Relaxed structures from a DFT study of these cases:
- N on O's site with added F near the interface of amorphous SiO2 on amorphous InGaZnO4 (model 2)
- N on O's site near the interface of amorphous SiO2 on amorphous InGaZnO4 (model 2)

They can include metastable forms and reference structures, such as a clean host or a free molecule. Learned potentials proposed many of the starting structures, and made any amorphous part.

A periodic cell (FGa20In20NO149Si35Zn20, charge +4), relaxed in r2SCAN:
246
Lattice="11 0 0 0 11 0 0 0 26.7144" pbc="T T T"
O 1.329 7.088 0.043
In 10.96 9.265 0.054
Zn 8.958 1.291 0.189
O 6.983 1.543 0.19
Zn 10.643 3.608 0.481
O 7.183 4.067 0.512
O 6.594 7.016 0.657
O 6.833 9.584 0.845
Zn 5.882 0.224 0.954
Ga 2.525 10.724 1.039
O 9.704 10.735 1.035
Zn 2.804 7.862 1.13
O 9.861 8.013 1.327
Zn 2.289 2.799 1.581
Zn 0.022 6.484 1.639
O 4.191 0.208 1.75
O 9.554 2.598 1.807
O 0.926 4.392 1.821
O 3.934 6.521 1.806
O 1.538 9.307 1.787
O 9.034 5.558 1.976
O 1.572 1.067 2.065
In 8.519 9.36 2.232
Zn 10.527 0.908 2.406
In 7.886 3.676 2.522
In 5.762 6.833 2.571
O 3.342 3.531 2.959
O 1.258 6.928 3.137
In 2.795 5.509 3.235
O 6.6 2.215 3.271
O 7.433 7.847 3.426
Ga 4.483 10.389 3.403
In 0.072 3.753 3.585
O 6.76 5.27 3.643
Ga 1.553 8.716 3.612
O 6.292 10.344 3.604
O 8.863 10.925 3.624
Zn 4.76 2.538 3.748
Ga 8.615 6.269 3.711
O 3.481 8.888 3.768
Zn 1.859 0.935 4.092
O 0.16 1.834 4.224
Ga 7.299 0.847 4.319
O 9.227 4.352 4.279
O 3.763 0.801 4.389
O 4.291 6.338 4.647
O 0.841 10.169 4.578
O 9.806 7.197 4.695
O 1.505 4.744 5.035
Zn 6.876 8.966 4.993
Zn 10.099 0.343 5.106
Ga 5.76 5.207 5.293
O 4.648 3.65 5.441
Ga 3.714 7.914 5.529
O 1.777 8.035 5.64
O 8.614 1.571 5.65
O 6.184 0.942 5.928
In 0.282 6.493 5.86
Ga 2.847 3.783 5.976
O 5.04 9.206 5.978
In 9.044 3.497 6.196
O 6.516 6.693 6.221
In 4.219 0.282 6.378
O 2.371 2.039 6.383
O 8.042 9.668 6.388
O 7.007 4.175 6.507
Ga 0.975 9.651 6.457
O 10.94 0.17 6.911
Zn 5.995 2.614 6.969
Zn 7.836 0.472 7.122
O 9.402 5.429 7.063
O 2.584 10.249 7.258
Ga 0.843 1.681 7.403
Ga 7.615 5.824 7.441
O 10.675 3.102 7.521
O 3.877 7.375 7.464
Zn 5.918 8.128 7.469
O 10.664 8.537 7.616
O 3.305 4.371 7.68
O 1.17 6.257 7.813
Ga 8.822 8.879 7.827
O 4.795 1.415 8.136
Zn 10.89 4.795 8.363
Ga 2.973 6.022 8.395
O 7.478 1.814 8.548
O 7.723 7.491 8.481
Zn 3.39 2.642 8.633
In 3.473 9.099 8.696
O 5.505 9.393 9.012
O 1.699 1.782 9.084
Ga 0.342 7.588 9.131
O 7.089 4.976 9.172
O 8.153 10.042 9.184
O 10.276 6.144 9.636
In 6.041 0.546 9.672
O 2.069 8.055 9.772
O 4.353 6.2 9.89
Ga 8.536 2.337 9.995
F 1.883 5.088 9.952
O 9.994 1.235 10.062
Ga 8.61 5.59 10.119
Ga 5.541 4.736 10.181
O 4.199 3.438 10.28
In 6.965 8.644 10.532
Zn 9.566 10.408 10.481
O 3.168 10.524 10.486
Ga 0.687 1.658 10.562
O 10.735 8.813 10.6
O 9.202 3.914 10.729
N 3.845 0.633 10.784
O 7.281 1.727 11.25
Ga 2.738 4.033 11.201
O 8.088 6.876 11.311
In 1.541 9.449 11.504
O 5.838 10.338 11.539
Ga 4.024 6.857 11.569
O 1.218 3.112 11.706
O 3.499 1.226 11.76
O 0.807 0.436 11.94
O 6.074 4.683 11.937
O 8.456 9.535 11.912
Zn 10.507 4.386 12.172
O 5.597 7.689 12.156
O 3.176 5.349 12.444
In 9.75 7.883 12.352
O 2.979 8.097 12.42
O 10.986 6.191 12.533
Zn 7.026 3.159 12.689
In 7.375 0.153 12.781
In 7.032 6.177 13.045
In 4.554 9.45 13.144
Zn 1.466 6.877 13.428
O 0.578 8.802 13.409
In 1.034 1.802 13.547
O 8.326 4.468 13.596
O 9.069 0.636 13.836
O 6.224 1.865 13.85
O 2.696 10.402 13.755
O 10.574 3.265 13.899
O 8.521 7.302 14.024
O 2.677 2.926 14.44
In 3.676 4.939 14.399
O 5.908 10.418 14.374
O 5.481 6.073 14.524
Si 1.393 9.777 14.463
Si 9.341 3.918 14.778
O 0.383 0.038 14.85
Si 5.816 0.902 15.082
O 2.36 6.426 15.134
Si 9.7 10.921 15.106
O 9.232 9.392 15.296
Si 8.429 8.009 15.483
O 8.43 2.918 15.637
O 4.255 8.123 15.611
O 4.33 1.207 15.672
O 9.982 4.976 15.845
Si 5.539 7.123 15.801
O 6.825 8.064 15.786
O 1.712 8.913 15.78
Si 3.353 2.448 15.867
Si 2.734 7.713 16.114
O 4.24 3.862 16.172
O 6.829 0.982 16.333
O 9.437 0.673 16.495
Si 8.226 1.717 16.693
O 9.052 7.207 16.706
O 2.233 2.216 16.953
O 5.364 6.13 17.058
Si 9.567 5.766 17.222
Si 4.931 4.636 17.517
O 2.748 7.452 17.67
O 6.148 3.732 17.969
O 8.411 4.961 18.003
O 8.266 2.298 18.185
O 0.462 0.85 18.265
O 10.742 6.087 18.267
Si 1.733 1.845 18.46
O 3.759 4.721 18.584
Si 7.634 3.707 18.657
O 2.921 1.062 19.242
O 1.311 3.214 19.197
Si 2.711 7.894 19.248
O 9.868 9.766 19.29
O 3.174 9.421 19.449
Si 10.808 0.08 19.541
Si 10.992 6.572 19.811
O 1.229 7.607 19.781
O 3.712 6.929 20.042
Si 3.902 5.338 20.104
Si 2.681 10.768 20.22
O 7.576 3.769 20.253
O 9.931 1.159 20.379
O 1.093 10.639 20.438
O 9.801 7.434 20.501
Si 1.33 3.955 20.644
O 5.404 5.13 20.557
O 0.297 5.205 20.636
Si 9.354 8.988 20.663
O 2.803 4.559 20.972
O 7.764 9.024 21.011
Si 6.596 4.43 21.367
O 3.377 0.006 21.642
O 1.03 2.817 21.744
Si 9.407 0.614 21.816
O 7.787 0.539 21.879
O 9.911 10.018 21.855
O 7.362 5.574 22.17
O 5.64 9.908 22.209
Si 7.235 10.025 22.2
O 5.921 3.281 22.272
Si 4.409 10.728 22.843
O 10.013 1.586 22.954
Si 0.446 2.321 23.151
O 9.621 5.061 23.346
Si 8.266 5.962 23.444
O 8.873 7.472 23.357
O 4.987 1.103 23.47
Si 5.351 2.658 23.623
O 7.802 9.764 23.71
O 1.359 1.279 24.013
O 3.717 9.882 24.039
O 3.964 3.37 24.158
O 0.481 3.573 24.175
O 0.941 6.105 24.339
Si 10.77 4.986 24.446
Si 8.864 8.732 24.369
O 6.478 2.904 24.773
O 7.483 5.698 24.805
O 3.194 7.416 24.904
O 10.273 9.299 24.851
Si 3.962 8.815 25.22
O 5.563 8.561 25.363
Si 2.064 6.401 25.461
Si 1.134 1.366 25.614
Si 3.464 3.55 25.673
O 8.149 8.192 25.771
O 2.789 4.991 25.92
O 10.174 5.037 25.99
O 10.708 1.933 26.141
O 2.329 2.434 26.226
O 1.423 10.912 26.256
Si 6.341 2.976 26.378
Si 6.699 8.373 26.473
O 4.726 3.189 26.674
In 8.272 5.871 26.669
O 3.505 9.319 26.694

A periodic cell (FGa20In20NO149Si35Zn20, charge +2, net moment 2 μB), relaxed in r2SCAN:
246
Lattice="11 0 0 0 11 0 0 0 26.7144" pbc="T T T"
O 1.315 7.066 0.044
In 10.994 9.21 0.087
O 3.495 9.258 0.06
Zn 8.984 1.23 0.253
O 6.989 1.478 0.3
Zn 10.656 3.562 0.5
O 7.197 3.995 0.519
O 6.575 6.966 0.676
O 6.87 9.547 0.875
Ga 2.538 10.674 1.125
O 9.74 10.671 1.06
Zn 2.768 7.79 1.215
Zn 5.991 0.194 1.297
O 9.835 7.947 1.3
Zn 2.316 2.681 1.615
O 3.935 6.396 1.725
Zn 10.98 6.433 1.669
O 9.582 2.527 1.828
O 0.97 4.276 1.835
O 1.494 9.271 1.813
O 4.188 0.168 1.867
O 9.069 5.471 1.951
O 1.571 0.998 2.17
In 8.547 9.294 2.254
Zn 10.524 0.806 2.513
In 7.889 3.565 2.533
In 5.714 6.751 2.595
O 3.436 3.423 2.921
O 1.324 6.874 3.023
In 2.795 5.383 3.152
O 6.645 2.113 3.38
O 7.427 7.762 3.385
Ga 4.479 10.297 3.516
In 0.074 3.626 3.582
O 6.79 5.176 3.599
Ga 1.56 8.636 3.633
O 6.317 10.348 3.552
O 8.905 10.894 3.614
Ga 8.601 6.174 3.675
O 3.503 8.757 3.674
Zn 4.765 2.383 3.799
Zn 1.855 0.906 4.256
O 0.104 1.738 4.323
O 9.22 4.237 4.255
Ga 7.351 0.744 4.453
O 4.357 6.229 4.543
O 3.775 0.678 4.551
O 9.864 7.106 4.558
O 0.878 10.096 4.621
O 1.529 4.683 4.919
Zn 6.929 8.87 4.955
Zn 10.046 0.113 5.236
Ga 5.796 5.079 5.26
O 4.669 3.549 5.425
Ga 3.739 7.779 5.477
O 1.818 7.924 5.545
O 8.625 1.41 5.82
In 0.266 6.41 5.826
O 5.103 9.092 5.793
Ga 2.857 3.796 5.934
O 6.247 0.806 6.082
O 6.588 6.588 6.123
O 8.276 9.644 6.097
In 9.058 3.371 6.176
O 2.277 2.088 6.364
In 4.345 0.062 6.518
O 7.037 4.077 6.482
Ga 1.108 9.55 6.479
O 9.482 5.336 6.939
O 0.04 0.042 6.98
Zn 5.976 2.556 7.009
O 3.902 7.311 7.337
O 2.693 10.077 7.341
Zn 7.812 0.381 7.389
Ga 0.814 1.629 7.422
Ga 7.728 5.778 7.351
Zn 5.847 7.895 7.366
O 10.799 8.381 7.443
Ga 8.962 8.786 7.536
O 10.569 2.967 7.612
O 3.404 4.454 7.57
O 1.147 6.015 7.669
O 4.692 1.433 8.152
O 7.951 7.442 8.308
Zn 10.884 4.689 8.354
Ga 2.938 6.07 8.392
Zn 3.287 2.745 8.471
O 7.355 1.918 8.787
O 5.613 9.159 8.771
O 8.421 10.071 8.808
In 3.565 9.02 8.929
Ga 0.408 7.506 9.033
O 1.715 1.762 9.078
O 7.228 5.038 9.083
O 2.189 7.564 9.474
O 10.371 6.11 9.611
O 4.445 6.285 9.848
F 2.125 4.755 9.869
O 4.568 3.448 9.986
In 5.636 1.438 10.067
Ga 8.542 2.456 10.106
Ga 5.676 4.928 10.067
Ga 8.663 5.716 10.084
O 9.98 1.319 10.153
In 7.055 8.898 10.233
Zn 9.757 10.412 10.174
O 10.931 8.842 10.433
Ga 0.727 1.701 10.583
O 9.25 4.039 10.715
O 3.359 10.073 10.73
Ga 3.018 3.766 11.198
O 8.11 7.079 11.177
O 6.032 10.68 11.162
O 7.318 2.082 11.538
Ga 4.014 6.861 11.554
In 1.592 9.491 11.596
O 8.565 9.658 11.63
O 1.251 3.152 11.693
N 3.881 2.006 11.809
O 6.145 4.96 11.845
O 0.867 0.501 11.964
Zn 10.66 4.449 12.039
O 5.502 7.989 12.041
O 2.716 7.811 12.346
In 9.817 7.97 12.251
O 3.376 5.166 12.37
In 7.572 0.229 12.585
O 10.945 6.234 12.571
In 4.487 9.905 12.554
O 3.55 1.248 12.703
Zn 7.01 3.497 12.854
In 6.99 6.529 12.928
Zn 1.567 6.63 13.407
O 0.395 8.921 13.352
In 0.957 1.877 13.551
O 8.314 4.797 13.61
O 2.677 10.155 13.723
O 5.822 0.158 13.847
O 9.168 0.647 13.781
O 10.509 3.386 13.809
O 8.464 7.632 13.924
O 5.617 2.888 14.133
In 4.093 4.661 14.234
Si 1.335 9.683 14.449
O 2.486 2.987 14.533
O 5.551 6.196 14.472
Si 9.347 4.13 14.691
O 0.43 0.026 14.925
Si 5.614 1.416 14.895
O 2.534 6.255 15.075
Si 9.744 10.992 15.117
O 8.395 3.116 15.502
Si 8.363 8.149 15.46
O 9.182 9.529 15.463
O 4.201 1.313 15.703
O 4.193 8.159 15.717
O 1.576 8.696 15.698
O 10.028 5.064 15.847
Si 5.491 7.205 15.776
O 6.758 8.198 15.769
Si 3.172 2.525 15.932
O 6.779 1.239 16.013
Si 2.699 7.572 16.048
O 4.052 3.924 16.269
O 9.414 0.887 16.404
Si 8.167 1.897 16.521
O 8.957 7.241 16.628
O 2.097 2.211 17.036
O 5.34 6.159 17.015
Si 9.502 5.835 17.188
Si 4.824 4.712 17.517
O 2.622 7.36 17.641
O 6.042 3.797 17.962
O 8.332 5.024 17.951
O 8.156 2.382 18.056
O 0.361 0.847 18.34
O 10.63 6.157 18.284
Si 1.634 1.841 18.533
Si 7.539 3.773 18.591
O 3.719 4.787 18.658
Si 2.627 7.869 19.186
O 2.819 1.06 19.328
O 1.238 3.22 19.261
O 9.775 9.762 19.348
O 3.045 9.419 19.365
Si 10.719 0.069 19.605
Si 10.916 6.58 19.829
O 1.173 7.585 19.807
O 3.664 6.987 20.049
O 7.484 3.804 20.194
Si 3.842 5.396 20.167
Si 2.591 10.716 20.234
O 9.845 1.147 20.45
O 1.004 10.609 20.494
O 0.196 5.202 20.648
O 9.744 7.434 20.56
Si 1.259 3.979 20.691
O 5.315 5.167 20.706
Si 9.29 8.979 20.723
O 2.712 4.63 21.017
O 7.704 9.011 21.08
Si 6.567 4.433 21.38
O 3.315 10.862 21.657
O 0.982 2.832 21.793
Si 9.351 0.599 21.895
O 9.853 10.004 21.917
O 7.732 0.52 21.984
O 7.403 5.547 22.16
O 5.971 3.263 22.318
O 5.6 9.857 22.296
Si 7.189 9.996 22.287
Si 4.345 10.68 22.878
O 9.99 1.566 23.018
Si 0.43 2.298 23.2
O 4.902 1.098 23.411
O 9.65 5.034 23.361
O 8.868 7.438 23.386
Si 8.282 5.918 23.455
Si 5.356 2.619 23.643
O 7.781 9.72 23.779
O 1.354 1.243 24.035
O 3.688 9.881 24.125
O 3.997 3.371 24.192
O 0.487 3.54 24.231
O 0.959 6.071 24.352
Si 8.854 8.684 24.417
Si 10.784 4.961 24.48
O 6.479 2.754 24.816
O 7.492 5.616 24.803
O 3.201 7.396 24.928
O 10.262 9.255 24.891
Si 3.954 8.795 25.293
O 5.556 8.546 25.408
Si 2.074 6.378 25.484
Si 1.155 1.323 25.646
Si 3.48 3.525 25.708
O 8.129 8.116 25.793
O 2.794 4.963 25.939
O 10.177 5.005 26.013
O 10.722 1.885 26.16
O 2.347 2.398 26.239
O 1.465 10.884 26.304
Si 6.347 2.88 26.422
Si 6.692 8.339 26.519
O 4.738 3.148 26.701
In 8.253 5.822 26.686

A periodic cell (FGa20In20NO149Si35Zn20), relaxed in r2SCAN:
246
Lattice="11 0 0 0 11 0 0 0 26.7144" pbc="T T T"
O 6.991 1.465 0.148
In 8.421 5.796 0.118
O 3.54 9.049 0.147
In 10.989 9.027 0.065
Zn 9.03 1.152 0.23
O 7.248 3.96 0.546
Zn 10.742 3.508 0.588
O 6.725 6.918 0.748
O 6.79 9.491 0.902
Zn 5.907 0.188 0.982
O 9.74 10.536 0.996
Ga 2.556 10.511 1.089
Zn 2.676 7.554 1.225
O 9.71 7.795 1.285
Zn 2.374 2.525 1.711
O 3.965 6.218 1.659
O 4.236 0.055 1.787
O 9.559 2.409 1.784
O 1.447 9.168 1.793
O 1.046 4.058 1.982
O 9.105 5.302 2.113
O 1.635 0.831 2.15
In 8.466 9.219 2.274
Zn 10.575 0.707 2.436
Zn 10.701 6.571 2.36
In 7.898 3.408 2.588
In 5.719 6.635 2.584
O 1.49 6.822 2.919
O 3.532 3.291 2.977
In 2.832 5.217 3.138
O 6.621 1.96 3.361
Ga 4.583 10.232 3.437
O 7.466 7.604 3.458
O 8.934 10.805 3.539
O 6.762 5.033 3.624
Ga 1.657 8.586 3.612
In 0.039 3.59 3.729
O 3.566 8.715 3.664
O 6.381 10.152 3.744
Ga 8.491 5.948 3.846
Zn 4.827 2.343 4.005
Zn 1.938 0.833 4.238
O 0.156 1.63 4.221
O 9.159 4.04 4.433
O 4.442 6.206 4.393
O 10.051 6.744 4.418
O 3.887 0.573 4.501
Ga 7.371 0.635 4.454
O 0.929 10.011 4.578
O 1.526 4.636 5.033
Zn 10.11 0.066 5.114
Zn 6.883 8.628 5.111
Ga 5.758 5.099 5.314
Ga 3.724 7.657 5.436
O 1.805 7.786 5.489
O 4.609 3.606 5.571
O 8.68 1.31 5.676
In 0.282 6.323 6.037
O 5.049 8.932 5.954
O 2.32 1.869 6.12
Ga 2.807 3.661 6.065
O 6.655 6.646 6.143
O 8.302 9.52 6.082
O 6.225 0.905 6.188
O 7.079 4.151 6.38
Ga 1.083 9.456 6.421
In 9.07 3.175 6.472
In 4.39 10.959 6.493
O 0.008 10.975 6.881
O 3.94 6.625 7.009
O 9.61 5.17 7.114
Zn 6.144 2.634 7.224
O 2.679 9.894 7.221
Zn 7.88 0.325 7.304
Ga 1.031 1.4 7.319
Ga 7.746 5.678 7.342
O 10.841 8.346 7.409
Zn 5.544 7.638 7.508
Ga 8.999 8.743 7.56
O 2.808 4.102 7.827
O 10.905 2.838 7.934
O 1.088 6.191 8.004
O 8.017 2.216 8.128
O 8.221 7.26 8.322
Ga 2.947 5.917 8.393
O 4.462 0.552 8.538
Zn 0.011 4.709 8.683
O 8.294 10.007 8.765
Zn 3.331 2.569 8.892
O 5.384 3.034 8.933
O 1.766 1.294 9.027
O 5.402 8.712 9.018
O 7.243 5.084 9.102
In 3.52 9.681 9.142
Ga 0.662 7.834 9.178
O 2.551 7.733 9.531
O 4.276 5.834 9.74
Ga 0.347 2.16 9.8
Ga 8.496 2.682 9.826
Ga 8.721 6.089 9.845
Ga 5.617 4.575 9.943
O 0.477 9.608 9.999
Zn 9.724 10.436 10.014
F 1.581 4.784 10.119
O 9.767 1.35 10.192
O 9.543 4.303 10.193
O 10.317 7.075 10.161
In 5.22 1.308 10.396
In 6.941 8.872 10.36
O 3.804 2.787 10.829
O 3.452 10.631 11.011
O 7.257 2.15 11.112
Ga 3.692 7.022 11.128
O 7.897 7.055 11.188
O 6.031 10.603 11.316
N 0.83 2.869 11.463
O 8.641 9.666 11.534
In 1.494 10.375 11.627
Ga 2.548 3.762 11.687
O 5.921 4.741 11.762
O 5.319 7.85 11.84
Zn 10.575 4.39 12.071
O 0.828 1.524 12.165
O 2.982 5.601 12.226
In 9.685 7.877 12.22
O 2.7 8.255 12.262
In 7.595 0.381 12.409
Zn 6.836 3.362 12.723
In 4.336 9.622 12.707
O 10.806 6.181 12.758
In 6.718 6.388 12.794
Zn 1.51 6.908 13.042
O 0.198 9.196 13.115
O 6.154 1.79 13.524
O 2.644 3.368 13.534
O 8.024 4.687 13.603
O 2.282 10.644 13.645
O 10.249 3.373 13.847
O 8.858 0.674 13.904
O 8.227 7.532 13.863
In 0.951 2.165 14.125
In 3.531 5.054 14.229
O 5.477 10.439 14.192
Si 1.037 9.887 14.342
O 5.302 6.231 14.404
Si 9.067 4.071 14.71
Si 5.561 0.94 14.779
O 0.11 0.083 14.993
O 2.187 6.455 15.04
Si 9.469 10.969 15.182
O 4.126 1.517 15.285
Si 8.159 8.088 15.383
O 9.015 9.447 15.41
O 3.997 8.257 15.532
O 1.404 8.886 15.542
O 8.146 3.061 15.586
Si 5.286 7.285 15.671
O 6.573 8.22 15.727
O 9.784 5.035 15.821
O 1.67 2.522 15.943
Si 2.491 7.769 15.949
O 6.55 1.049 16.081
Si 3.228 2.452 16.227
O 3.957 4.006 16.169
O 9.15 0.795 16.527
Si 7.894 1.81 16.57
O 8.706 7.195 16.601
O 5.095 6.298 16.945
Si 9.369 5.842 17.16
Si 4.691 4.811 17.429
O 2.493 7.622 17.55
O 3.295 2.004 17.769
O 5.964 3.985 17.884
O 7.864 2.333 18.1
O 8.346 4.985 18.067
O 10.571 6.262 18.158
O 0.819 0.84 18.43
Si 7.405 3.794 18.596
O 3.657 4.883 18.641
Si 2.089 1.828 18.831
Si 2.587 7.989 19.125
O 1.452 3.242 19.285
O 9.905 9.837 19.252
O 2.994 9.527 19.406
Si 10.9 0.109 19.566
Si 10.884 6.61 19.717
O 1.172 7.577 19.768
O 3.694 7.123 19.91
O 2.917 1.132 20.043
Si 3.821 5.537 20.123
O 7.333 3.828 20.202
O 9.966 1.195 20.35
O 0.142 5.203 20.5
O 9.727 7.492 20.451
Si 2.582 10.631 20.531
Si 9.323 9.054 20.599
O 0.985 10.543 20.643
Si 1.294 4.067 20.669
O 5.275 5.32 20.725
O 2.673 4.854 21.025
O 7.73 9.113 20.954
Si 6.46 4.476 21.401
Si 9.423 0.651 21.789
O 1.033 2.951 21.812
O 9.847 10.04 21.835
O 7.8 0.598 21.899
O 3.222 10.441 21.974
Si 7.277 10.066 22.22
O 5.786 3.294 22.263
O 7.327 5.477 22.292
O 5.688 9.92 22.323
O 10.071 1.578 22.937
Si 4.418 10.618 23.021
Si 0.496 2.314 23.188
O 4.853 1.124 23.394
O 9.621 5.003 23.415
O 8.803 7.421 23.371
Si 8.26 5.894 23.541
Si 5.273 2.654 23.629
O 7.878 9.774 23.707
O 1.41 1.248 24.024
O 3.921 3.381 24.204
O 0.491 3.508 24.263
O 0.939 6.034 24.276
Si 8.881 8.686 24.382
O 3.913 9.92 24.378
Si 10.782 4.92 24.509
O 6.44 2.848 24.753
O 3.222 7.357 24.802
O 10.327 9.171 24.835
O 7.572 5.654 24.954
Si 2.054 6.394 25.392
O 5.592 8.311 25.447
Si 4.014 8.661 25.371
Si 1.218 1.271 25.65
Si 3.453 3.544 25.738
O 8.168 8.218 25.791
O 2.738 4.978 25.932
O 10.246 4.933 26.062
O 10.791 1.823 26.187
O 1.551 10.812 26.25
O 2.381 2.371 26.27
Si 6.369 2.929 26.377
Si 6.745 8.259 26.546
O 1.301 7.169 26.593
O 4.761 3.201 26.683

A periodic cell (FGa20In20NO149Si35Zn20), relaxed in r2SCAN:
246
Lattice="11 0 0 0 11 0 0 0 26.7144" pbc="T T T"
O 6.982 1.461 0.149
In 8.402 5.801 0.08
In 10.991 9.047 0.052
Zn 9.017 1.166 0.223
O 3.524 9.06 0.156
O 7.241 3.966 0.521
Zn 10.718 3.522 0.605
O 6.712 6.924 0.734
O 6.799 9.501 0.893
Zn 5.896 0.188 0.99
O 9.74 10.554 0.979
Ga 2.54 10.533 1.102
Zn 2.655 7.575 1.237
O 9.725 7.813 1.268
Zn 2.344 2.562 1.71
O 3.954 6.249 1.667
O 4.221 0.072 1.786
O 9.529 2.415 1.773
O 1.427 9.193 1.803
O 1.009 4.089 2.002
O 1.615 0.862 2.147
O 9.075 5.337 2.075
Zn 10.711 6.564 2.32
In 8.49 9.236 2.251
Zn 10.558 0.737 2.433
In 7.884 3.449 2.564
In 5.71 6.678 2.574
O 3.533 3.339 2.934
O 1.484 6.851 2.928
In 2.834 5.254 3.166
O 6.595 2.007 3.336
O 7.46 7.657 3.44
Ga 4.55 10.281 3.456
O 8.934 10.822 3.527
O 6.742 5.083 3.621
Ga 1.619 8.615 3.626
O 3.528 8.771 3.676
O 6.353 10.202 3.733
In 0.053 3.629 3.785
Ga 8.48 6 3.808
Zn 4.809 2.404 3.992
O 0.148 1.659 4.231
Zn 1.907 0.854 4.253
Ga 7.352 0.671 4.399
O 9.131 4.09 4.376
O 4.43 6.279 4.395
O 10.057 6.765 4.379
O 3.846 0.644 4.481
O 0.902 10.045 4.604
O 1.548 4.66 5.041
Zn 10.08 0.125 5.138
Zn 6.865 8.697 5.095
Ga 5.719 5.163 5.305
Ga 3.71 7.739 5.433
O 1.788 7.824 5.507
O 8.602 1.349 5.625
O 4.566 3.659 5.556
O 5.012 9.042 5.944
In 0.256 6.382 6.04
Ga 2.77 3.642 6.109
O 6.637 6.752 6.107
O 8.271 9.589 6.096
O 6.147 0.984 6.224
O 2.36 1.824 6.269
In 8.983 3.253 6.366
O 7.02 4.246 6.395
In 4.271 0.103 6.51
Ga 1.067 9.52 6.454
O 10.976 0.017 6.92
O 3.964 6.703 7.008
O 9.515 5.346 7.063
Zn 6.124 2.706 7.233
Zn 7.829 0.396 7.272
O 10.859 3.053 7.314
Ga 7.704 5.817 7.321
O 2.67 9.896 7.261
Ga 0.877 1.533 7.394
O 10.832 8.363 7.408
Zn 5.552 7.771 7.465
Ga 9.014 8.847 7.566
O 2.853 4.147 7.857
O 1.053 6.157 8.035
O 8.032 2.277 8.117
Ga 2.955 5.981 8.345
O 8.181 7.412 8.368
Zn 10.84 4.604 8.471
O 4.399 0.609 8.59
O 8.338 10.131 8.778
Zn 3.338 2.555 8.886
O 5.4 3.074 8.975
O 5.406 8.725 9.048
O 1.645 1.529 9.074
O 7.187 5.243 9.061
Ga 0.638 7.809 9.175
In 3.526 9.683 9.163
O 2.543 7.705 9.53
Ga 8.604 2.684 9.8
O 4.174 5.761 9.8
Ga 8.707 6.158 9.827
Ga 5.65 4.647 9.912
F 1.266 4.632 10.032
O 0.492 9.57 10
Zn 9.81 10.544 10.004
O 9.487 4.365 10.144
O 9.948 1.47 10.154
O 10.317 7.07 10.212
In 7.032 8.927 10.278
In 5.343 1.328 10.359
Ga 0.668 1.94 10.548
O 3.77 2.599 10.865
O 7.36 2.122 11.096
O 3.453 10.523 11.055
N 1.051 3.709 11.211
Ga 3.692 7.019 11.151
O 7.877 7.106 11.191
O 6.079 10.599 11.292
O 8.718 9.719 11.519
O 5.938 4.72 11.746
In 1.542 10.049 11.734
Ga 2.884 3.783 11.845
O 5.289 7.834 11.88
O 0.917 1.055 12.136
Zn 10.486 4.62 12.053
In 9.651 7.937 12.249
O 3.071 5.601 12.315
O 2.675 8.186 12.276
In 7.601 0.352 12.463
Zn 6.946 3.362 12.668
In 4.387 9.616 12.742
In 6.69 6.4 12.78
O 10.746 6.295 12.882
Zn 1.467 6.956 13.175
O 0.291 9.047 13.295
O 6.203 1.83 13.522
O 8.146 4.691 13.52
O 2.76 3.303 13.604
O 10.362 3.379 13.72
O 8.152 7.58 13.85
O 2.458 10.435 13.799
O 8.972 0.682 13.864
In 1 2.037 13.948
O 5.64 10.45 14.153
In 3.526 5.068 14.348
O 5.338 6.206 14.453
Si 1.142 9.815 14.479
Si 9.179 4.048 14.632
Si 5.641 0.95 14.774
O 0.184 0.041 14.998
O 2.178 6.465 15.111
Si 9.54 10.964 15.159
O 4.191 1.46 15.297
Si 8.174 8.095 15.383
O 8.996 9.473 15.384
O 8.245 3.027 15.481
O 4.036 8.208 15.627
Si 5.326 7.231 15.744
O 1.663 2.394 15.806
O 9.864 4.976 15.793
O 6.613 8.162 15.847
O 1.432 8.877 15.754
O 6.633 1.069 16.068
Si 2.528 7.742 16.067
Si 3.202 2.371 16.173
O 3.919 3.947 16.196
O 9.233 0.797 16.503
Si 7.99 1.824 16.526
O 8.857 7.196 16.518
O 5.111 6.204 16.983
Si 9.406 5.809 17.11
Si 4.671 4.726 17.467
O 3.219 1.944 17.722
O 2.561 7.509 17.65
O 5.932 3.873 17.914
O 8.259 5.031 17.944
O 7.97 2.379 18.042
O 10.567 6.169 18.178
O 0.772 0.782 18.421
Si 7.419 3.8 18.556
O 3.633 4.835 18.67
Si 2.04 1.773 18.809
Si 2.582 7.921 19.216
O 1.414 3.192 19.268
O 9.871 9.78 19.259
O 2.999 9.459 19.469
Si 10.865 0.053 19.567
Si 10.861 6.553 19.733
O 1.132 7.542 19.793
O 2.889 1.085 20.011
O 3.649 7.045 20.037
O 7.393 3.844 20.164
Si 3.805 5.454 20.167
O 9.937 1.143 20.352
O 9.689 7.432 20.447
O 0.14 5.154 20.523
Si 2.558 10.6 20.546
Si 9.29 8.997 20.607
O 0.96 10.496 20.638
Si 1.271 3.993 20.669
O 5.278 5.242 20.715
O 7.696 9.062 20.962
O 2.668 4.735 21.053
Si 6.5 4.447 21.379
Si 9.394 0.603 21.792
O 0.989 2.863 21.788
O 9.818 9.99 21.838
O 7.77 0.555 21.883
O 3.185 10.463 21.998
Si 7.239 10.03 22.217
O 5.856 3.253 22.251
O 7.343 5.481 22.255
O 5.649 9.893 22.317
O 10.034 1.529 22.945
Si 4.398 10.617 23.029
Si 0.46 2.272 23.186
O 4.861 1.117 23.385
O 9.623 5.005 23.397
O 8.809 7.422 23.357
Si 8.262 5.894 23.516
Si 5.297 2.644 23.617
O 7.841 9.753 23.706
O 1.382 1.223 24.027
O 3.945 3.383 24.183
O 0.475 3.494 24.228
O 0.941 6.022 24.277
Si 8.87 8.684 24.374
O 3.893 9.934 24.391
Si 10.78 4.909 24.496
O 6.456 2.834 24.747
O 3.212 7.366 24.809
O 10.31 9.186 24.826
O 7.556 5.65 24.918
Si 2.052 6.391 25.395
O 5.58 8.331 25.448
Si 3.999 8.672 25.382
Si 1.206 1.276 25.654
Si 3.459 3.54 25.716
O 8.16 8.2 25.78
O 2.747 4.975 25.917
O 10.234 4.924 26.044
O 10.785 1.841 26.189
O 2.378 2.375 26.249
O 1.536 10.817 26.257
Si 6.367 2.921 26.368
Si 6.739 8.269 26.54
O 1.294 7.165 26.595
O 4.76 3.193 26.664
